Crystal record: CdTlSbTe (R3m)

This crystal was modelled from CdInSbTe (R3m; itself a constructed crystal) by replacing In by Tl.

Our DFT code relaxed the cell in r2SCAN, with our DFT code's soft PAW datasets, plane waves to 500 eV, Gaussian smearing of 0.1 eV. A copy was also relaxed with PBEsol (our DFT code) and the machine-learned potential PET-OMat-S.

Computing times, on virtual CPUs of a shared AMD EPYC server
Method | k-points | One run
r2SCAN (our DFT code) | 10×10×10 | 2.6 min on 1 CPU
PBEsol (our DFT code) | 10×10×10 | 1.7 min on 1 CPU
SCAN (VASP) | 10×10×10 | not given
MN15-L (VASP) | 10×10×10 | not given
HSE06 (our DFT code) | 10×10×10 | 2.5 min on 16 CPUs
PET-OMat-S | n/a | under 1 s on 1 CPU
One run is the wall time to compute the 4-atom cell from scratch, at fixed geometry with those k-points, plus any analysis of its bands, orbitals and charges, which differs between methods.

The density of states is a broadened average over interpolated bands, and can be 20% or more from the value at the Fermi level itself.

data_CdTlSbTe
_symmetry_space_group_name_H-M 'R3m'
_symmetry_Int_Tables_number 160
_cell_length_a 4.694
_cell_length_b 4.694
_cell_length_c 22.98
_cell_angle_alpha 90
_cell_angle_beta 90
_cell_angle_gamma 120
loop_
_atom_site_label
_atom_site_fract_x
_atom_site_fract_y
_atom_site_fract_z
Cd1 0 0 0.9993
Tl1 0 0 0.4955
Sb1 0 0 0.1223
Te1 0 0 0.6243

Formation energy (eV/atom): r2SCAN gives −0.212, PBEsol gives −0.078, PET-OMat-S gives −0.140
Volume per atom (Å³): r2SCAN gives 36.54, PBEsol gives 35.59, PET-OMat-S gives 38.06
Bulk modulus (GPa): PET-OMat-S gives 32
Density of states at E_F (states/eV per atom): r2SCAN gives 0.03, PBEsol gives 0.04
Highest phonon at Γ (cm⁻¹): r2SCAN gives 148, PBEsol gives 150, PET-OMat-S gives 140

It has no band gap in r2SCAN.

At 0 K, r2SCAN finds no imaginary vibration at the zone centre.